Relaxed point defects in CaSiF6 (Fm-3m)

Each is one defect in a periodic cell, named by the atoms that it adds and removes. Nearby atoms may have rearranged, and its site needn't be the most stable one. Unless it was free, the lattice is the bulk crystal's, which may come from another functional.

One interstitial Ag atom (AgCa8F48Si8, net moment 1 μB), relaxed in r2SCAN with the lattice free:
65
Lattice="7.8903 0 -7.8903 -7.8903 -7.8903 0 0 7.8903 -7.8903" pbc="T T T"
F -0.017 -0.02 -13.547
F 3.958 3.955 -13.547
F -0.017 -1.715 -11.851
F -1.712 -0.02 -11.851
Si -0.022 -0.025 -11.856
F 1.672 -0.02 -11.851
F -0.017 1.669 -11.851
F 3.958 2.266 -11.851
F 2.269 3.955 -11.851
Si 3.963 3.96 -11.856
F 5.653 3.955 -11.851
F 3.958 5.65 -11.851
Ca 3.917 0.021 -11.81
Ca 0.024 3.914 -11.81
F -0.017 -0.02 -10.162
F 3.958 3.955 -10.162
F 3.958 -0.02 -9.565
F -0.017 3.955 -9.565
F -0.068 -3.885 -9.533
F -3.882 -0.071 -9.533
F 3.958 -1.715 -7.876
Ca 0.024 0.021 -7.917
F 2.269 -0.02 -7.876
Si 3.963 -0.025 -7.871
F 5.653 -0.02 -7.876
F 3.958 1.669 -7.876
F -0.017 2.266 -7.876
Ca 3.917 3.914 -7.917
F -1.712 3.955 -7.876
Si -0.022 3.96 -7.871
F 1.672 3.955 -7.876
F -0.017 5.65 -7.876
F -0.068 -5.592 -7.826
F -1.744 -3.9 -7.841
Si -0.06 -3.892 -7.833
F 1.64 -3.885 -7.826
F -0.052 -2.209 -7.841
F -3.897 -1.747 -7.841
F -5.589 -0.071 -7.826
Si -3.889 -0.063 -7.833
F -2.206 -0.055 -7.841
F -3.882 1.637 -7.826
F 3.958 -0.02 -6.181
F -0.017 3.955 -6.181
F -0.052 -3.9 -6.15
F -3.897 -0.055 -6.15
F -3.897 -3.9 -5.687
F -0.052 -0.055 -5.687
F -3.882 -5.592 -4.011
F -5.589 -3.885 -4.011
Si -3.889 -3.892 -4.004
F -2.206 -3.9 -3.996
F -3.897 -2.209 -3.996
F -0.052 -1.747 -3.996
F -1.744 -0.055 -3.996
Si -0.06 -0.063 -4.004
F 1.64 -0.071 -4.011
F -0.068 1.637 -4.011
Ca -3.969 -7.874 -3.924
Ca -7.871 -3.972 -3.924
F -3.882 -3.885 -2.304
F -0.068 -0.071 -2.304
Ag -5.92 -5.923 -1.973
Ca -7.871 -7.874 -0.023
Ca -3.969 -3.972 -0.023

One interstitial Na atom (Ca8F48NaSi8), relaxed in r2SCAN with the lattice free:
65
Lattice="0 -7.7635 -7.7643 -7.813 -7.7635 0.0001 0 7.7636 -7.7644" pbc="T T T"
Ca -3.8 -3.775 -15.438
Ca -0.074 -0.097 -15.419
F -7.532 -7.402 -13.263
F -4.227 -3.608 -13.255
F -3.723 -5.557 -11.951
F -7.46 -9.376 -11.925
F -2.292 -3.639 -11.862
F -1.582 -0.221 -11.888
Ca -0.074 -3.795 -11.758
Ca -3.8 -0.117 -11.739
Si -7.733 -7.729 -11.611
Si -3.953 -3.922 -11.607
F -6.083 -7.503 -11.361
F -5.603 -4.178 -11.383
F -4.161 -2.271 -11.28
F -0.216 1.67 -11.328
F -3.658 -4.206 -9.972
F -0.145 -0.308 -9.976
F -0.066 -3.687 -9.491
F -3.811 0.323 -9.493
F -3.658 -7.45 -9.44
F -0.145 4.18 -9.437
F -4.161 -9.384 -8.132
F -0.064 -5.613 -8.093
F -6.083 -4.152 -8.051
F -4.129 -1.609 -8.083
F -0.216 2.202 -8.085
F -6.041 -11.886 -8.04
F -5.603 -7.478 -8.03
F -5.645 0.269 -7.999
Si -7.738 -11.692 -7.814
Si -3.953 -7.733 -7.805
Si -7.733 -3.927 -7.801
Ca -3.866 -3.858 -7.75
Si -3.948 0.044 -7.807
F -2.279 -0.131 -7.676
Ca -0.006 -0.019 -7.735
F -7.528 -10.037 -7.58
F -1.593 -3.794 -7.637
F -3.807 1.722 -7.567
F -2.292 -8.016 -7.55
F -3.723 -6.098 -7.461
F -7.46 -2.279 -7.487
F -1.582 4.093 -7.524
F -7.555 -11.968 -6.161
F -4.227 -8.047 -6.157
F -4.155 -0.188 -6.152
F -7.532 -4.253 -6.149
F -7.555 -7.451 -5.487
F -4.155 -3.703 -5.496
F -7.528 -9.382 -4.068
F -3.807 -5.614 -4.081
F -2.279 -3.761 -3.972
F -1.593 -0.098 -4.011
Ca -0.006 -3.872 -3.913
Ca -3.866 -0.034 -3.898
Si -7.738 -7.727 -3.834
Si -3.948 -3.936 -3.841
F -6.041 -7.533 -3.607
F -5.645 -4.161 -3.649
F -4.129 -2.283 -3.565
F -0.064 1.721 -3.555
F -3.811 -4.215 -2.156
F -0.066 -0.205 -2.157
Na -5.841 -5.828 -1.942

One interstitial Li atom (Ca8F48LiSi8), relaxed in r2SCAN with the lattice free:
65
Lattice="7.7556 -0.1845 -7.8306 -7.7556 -7.8306 -0.1846 0 7.6461 -7.6461" pbc="T T T"
F -0.244 -0.316 -13.504
F 4.181 3.554 -13.263
F 1.652 -0.576 -12.066
F 2.25 3.867 -11.888
F -0.244 -2.014 -11.806
Si -0.012 -0.345 -11.835
F 0.227 1.338 -11.83
F -1.674 -0.099 -11.589
F 3.59 1.911 -11.638
Ca 0.031 3.571 -11.592
Si 3.889 3.569 -11.59
F 4.181 5.242 -11.575
F 5.524 3.283 -11.304
F 0.227 -0.34 -10.152
F 3.59 3.616 -9.932
F -4.136 -0.085 -9.6
F 3.59 -0.148 -9.579
F 0.166 -3.939 -9.5
F 0.227 3.808 -9.359
F -2.222 0.161 -8.182
F 5.524 0.186 -8.207
F -1.702 -4.196 -8.04
F -3.591 -1.788 -7.954
Ca -3.903 -4.049 -7.892
F 4.181 -1.773 -7.936
Si -3.846 -0.135 -7.886
Ca 0.031 -0.103 -7.919
Si 3.889 -0.101 -7.921
F -4.136 1.579 -7.936
F 3.59 1.558 -7.873
F -1.674 3.568 -7.922
F 0.166 -5.657 -7.783
Si -0.033 -3.983 -7.827
Ca 3.884 -3.958 -7.801
F -0.246 -2.308 -7.827
F 0.227 2.13 -7.681
Si -0.012 3.813 -7.676
F -0.244 5.483 -7.705
F 1.649 -3.776 -7.62
F -5.491 -0.38 -7.642
F 2.25 -0.398 -7.623
F 1.652 4.045 -7.445
F -0.246 -3.983 -6.151
F -3.591 -0.067 -6.233
F 4.181 -0.085 -6.248
F -0.244 3.785 -6.007
F -0.246 -0.195 -5.714
F -3.591 -4.111 -5.632
F -5.491 -3.798 -4.223
F 1.649 -0.402 -4.245
Ca 3.884 -0.22 -4.064
F 0.166 1.479 -4.082
Si -3.846 -4.043 -3.979
F -0.246 -1.87 -4.038
Si -0.033 -0.195 -4.038
Ca -3.903 -0.129 -3.972
F -4.136 -5.756 -3.929
Ca -7.746 -4.112 -3.91
F -3.591 -2.39 -3.911
F -1.702 0.019 -3.825
F -2.222 -4.339 -3.683
F 0.166 -0.238 -2.365
F -4.136 -4.093 -2.265
Li -4.938 -5.912 -2.109
Ca -7.746 -7.712 -0.309

One interstitial Al atom (AlCa8F48Si8, net moment 1 μB), relaxed in r2SCAN with the lattice free:
65
Lattice="0.0726 -7.8181 -7.7457 -7.7574 -7.7406 -0.0051 -0.1187 7.8545 -7.782" pbc="T T T"
F -4.027 -4.144 -13.312
F -0.091 -0.129 -13.333
F -3.909 -2.163 -11.983
F -0.2 1.787 -11.916
F -2.162 -3.788 -11.838
F -6.092 -7.4 -11.746
Si -3.846 -3.82 -11.664
Si -7.768 -7.602 -11.646
Ca -3.949 0.065 -11.628
F -5.535 -3.838 -11.478
F -1.689 -0.036 -11.541
F -7.582 -9.278 -11.429
F -3.788 -5.472 -11.334
F -7.667 -7.36 -9.99
F -3.68 -3.493 -10.004
F -4.079 -8.015 -9.451
F -0.193 -4.117 -9.47
F -4.331 -0.335 -9.46
F -0.253 3.678 -9.5
F -2.093 -0.17 -8.264
F -3.938 1.861 -8.27
F -7.75 -2.16 -8.096
F -6.067 -11.862 -8.004
F -7.553 -9.987 -8.034
F -2.202 -8.145 -7.979
F -3.54 -6.165 -8.042
F -6.161 -3.985 -7.992
Al -3.737 0.192 -7.891
Si -7.73 -11.654 -7.812
Ca -3.823 -11.678 -7.759
Si -3.858 -7.816 -7.79
Ca -0.019 -7.829 -7.817
Ca -7.728 -7.74 -7.779
Ca -3.876 -3.99 -7.842
Si -0.1 3.898 -7.838
F -1.774 4.053 -7.689
F -5.497 -7.468 -7.599
F -0.149 -5.591 -7.583
F -1.646 -3.72 -7.613
F -0.212 2.233 -7.601
F -4.156 -9.455 -7.538
F -4.023 -1.695 -7.278
F -5.657 0.01 -7.264
F -7.71 -3.633 -6.175
F -3.407 0.514 -6.181
F -7.512 -11.45 -6.15
F -3.615 -7.595 -6.13
Si -5.443 -1.438 -6.145
F -4.014 -3.965 -5.579
F -0.265 -0.16 -5.542
F -6.062 -7.787 -4.191
F -7.643 -5.992 -4.132
F -2.128 -4.085 -4.114
F -3.541 -2.19 -4.014
Ca -3.865 0.102 -3.979
Ca -7.661 -11.587 -3.916
Si -7.721 -7.668 -3.901
Si -3.781 -3.859 -3.887
Ca -7.728 -3.73 -3.934
F -3.988 -5.531 -3.761
F -5.457 -3.637 -3.708
F -0.031 -1.607 -3.65
F -1.619 0.183 -3.592
F -7.411 -7.451 -2.242
F -3.578 -3.732 -2.226

One interstitial Co atom (Ca8CoF48Si8, net moment 1 μB), relaxed in r2SCAN with the lattice free:
65
Lattice="-7.8463 0.0562 7.7345 -0.0562 7.8463 7.7345 -0.0562 7.8462 -7.7345" pbc="T T T"
F -1.75 7.851 -4.129
Si -0.081 7.877 -3.883
F -0.091 6.202 -3.632
F -0.322 8.118 -2.225
F -0.241 3.707 -1.678
F -3.696 8.154 -1.653
F -0.359 11.492 -1.653
F -3.933 6.212 -0.265
F -5.638 7.917 -0.265
F -0.122 13.434 -0.265
F -0.042 5.601 -0.232
Si -0.03 3.918 -0.015
Si -3.965 7.886 -0.007
Ca -4.004 11.799 0.002
Si -0.09 11.761 -0.007
F -1.709 3.938 0.198
F -2.293 7.865 0.264
F -3.985 9.558 0.264
F -1.763 11.781 0.264
F -4.239 7.612 1.64
F -4.17 4.175 2.196
F -7.676 7.681 2.196
F -4.208 12.003 2.252
F -1.826 7.919 3.549
F -0.124 9.622 3.549
F -3.931 10.025 3.549
F -2.229 11.727 3.549
F -3.944 2.255 3.605
F -2.249 3.949 3.605
F -7.901 9.601 3.605
Si -3.918 3.923 3.851
Ca -7.805 4.045 3.856
Ca -4.04 7.811 3.856
Si -0.187 7.982 3.866
Si -3.869 11.664 3.866
F -5.592 3.914 4.102
F -3.908 5.598 4.102
F -6.253 7.943 4.102
F -0.196 6.294 4.21
F -5.557 11.655 4.21
F -3.859 13.352 4.21
Co -5.979 13.774 4.398
F -3.677 3.682 5.509
F -0.485 8.281 5.496
F -3.57 11.365 5.496
F -3.758 8.093 6.056
F -6.193 3.963 7.502
F -3.957 6.199 7.502
F -5.652 7.893 7.502
F -6.263 11.785 7.47
Ca -7.898 7.903 7.737
Si -3.969 7.882 7.719
Ca -4.013 11.809 7.684
F -7.856 2.296 7.932
F -2.291 7.862 7.932
F -3.989 9.56 7.932
F -7.916 10.144 7.998
F -7.662 4.188 9.378
F -4.183 7.668 9.378
F -7.663 12.091 9.374
F -7.694 7.699 9.987
Ca -7.863 3.987 11.598
Ca -3.982 7.869 11.598
F -6.345 8.048 11.945
Ca -7.888 7.894 15.418

One interstitial N atom (Ca8F48NSi8, net moment 3 μB), relaxed in r2SCAN with the lattice free:
65
Lattice="7.8749 0 -7.8749 -7.8749 -7.875 0 0 7.8749 -7.8749" pbc="T T T"
F -0.017 -0.02 -13.531
F 3.932 3.929 -13.531
F -0.017 -1.713 -11.838
F -1.71 -0.02 -11.838
Si -0.019 -0.022 -11.839
F 1.672 -0.02 -11.838
Ca 3.916 -0.005 -11.823
F -0.017 1.669 -11.838
F 3.931 2.239 -11.838
Ca -0.002 3.913 -11.823
F 2.242 3.928 -11.838
Si 3.933 3.93 -11.839
F 5.624 3.929 -11.838
F 3.932 5.621 -11.838
F -0.017 -0.02 -10.148
F 3.931 3.928 -10.148
F -0.038 -3.926 -9.567
F -3.923 -0.041 -9.567
F 3.931 -0.02 -9.579
F -0.017 3.928 -9.579
F -0.038 -5.625 -7.869
F -1.721 -3.934 -7.877
Si -0.034 -3.93 -7.873
F 1.661 -3.926 -7.869
F -0.03 -2.243 -7.877
F -3.931 -1.724 -7.877
F 3.932 -1.713 -7.889
F -5.622 -0.041 -7.869
Si -3.927 -0.036 -7.873
F -2.24 -0.033 -7.877
Ca -0.002 -0.005 -7.904
F 2.242 -0.02 -7.889
Si 3.933 -0.022 -7.888
F 5.624 -0.02 -7.889
F -3.923 1.658 -7.869
F 3.931 1.669 -7.889
F -0.017 2.239 -7.889
F -1.71 3.929 -7.889
Si -0.019 3.93 -7.888
F 1.672 3.928 -7.889
Ca 3.916 3.913 -7.904
F -0.017 5.621 -7.889
F -0.03 -3.934 -6.186
F -3.931 -0.033 -6.186
F 3.932 -0.02 -6.197
F -0.017 3.929 -6.197
F -3.931 -3.934 -5.666
F -0.03 -0.033 -5.666
F -3.923 -5.625 -3.983
F -5.622 -3.926 -3.983
Si -3.927 -3.93 -3.979
F -2.24 -3.934 -3.976
F -3.931 -2.243 -3.976
F -0.03 -1.724 -3.976
F -1.721 -0.033 -3.976
Si -0.034 -0.036 -3.979
F 1.661 -0.041 -3.983
F -0.038 1.658 -3.983
Ca 3.917 -0.006 -3.949
Ca -0.003 3.914 -3.949
F -3.923 -3.926 -2.285
F -0.038 -0.041 -2.285
N -5.918 -5.921 -1.989
Ca -3.958 -3.96 -0.028
Ca -0.003 -0.006 -0.028

One interstitial B atom (BCa8F48Si8, net moment 1 μB), relaxed in r2SCAN with the lattice free:
65
Lattice="7.8005 -0.0982 -7.7646 -7.7672 -7.7673 -0.0647 -0.0981 7.8004 -7.7648" pbc="T T T"
F 0.192 0.15 -13.378
F 4.081 3.78 -13.385
F -0.139 -1.717 -11.918
F -1.732 0.071 -11.949
F 2.222 4.048 -11.898
Ca 3.841 -0.112 -11.66
Si -0.071 -0.034 -11.714
F 3.65 2.132 -11.714
Si 3.897 3.806 -11.715
F 4.167 5.47 -11.734
Ca -3.995 -0.049 -11.638
F 1.601 -0.148 -11.466
F 0.021 1.646 -11.513
F 5.546 3.562 -11.49
F -0.315 -0.228 -10.049
F 3.685 3.839 -10.026
B 2.165 6.111 -9.854
F 0.207 -3.746 -9.487
F 0.047 3.993 -9.462
F 4.057 0.104 -9.43
F -3.574 0.372 -9.393
F -3.882 -1.628 -8.086
F -5.574 0.064 -8.086
F 0.002 -5.644 -8.042
F -1.691 -3.95 -8.042
F -0.086 2.168 -7.954
F -1.778 3.861 -7.954
F 3.898 -1.747 -7.932
F 2.206 -0.055 -7.932
Si -0.015 -3.968 -7.823
Ca -0.032 -0.055 -7.832
Si 3.891 -0.062 -7.753
Si -3.895 0.051 -7.766
Si -0.098 3.848 -7.785
Ca 3.832 3.859 -7.768
Ca -0.087 7.778 -7.768
F 1.663 -3.98 -7.604
F -0.028 -2.29 -7.604
F 5.577 -0.072 -7.596
F 3.88 1.624 -7.596
F 1.587 3.834 -7.61
F -0.112 5.533 -7.61
F -2.248 -0.004 -7.451
F -3.951 1.698 -7.451
F -0.228 -4.181 -6.158
F -4.22 -0.274 -6.138
F 3.722 -0.23 -6.088
F -0.263 3.684 -6.113
F -3.698 -3.662 -5.613
F -0.068 0.227 -5.62
F -3.776 -5.586 -4.184
F -5.565 -3.994 -4.153
F 0.2 -1.632 -4.133
Ca -7.802 -3.856 -3.96
Si -0.042 0.042 -3.95
F 1.622 0.313 -3.969
Si -3.882 -3.925 -3.949
Ca 0.05 -3.903 -3.938
F -1.716 -0.204 -3.949
F -2.202 -3.833 -3.749
F -3.996 -2.253 -3.702
F -0.286 1.691 -3.725
F -4.076 -4.17 -2.285
F -0.009 -0.169 -2.261
Ca -3.903 -3.886 -0.067
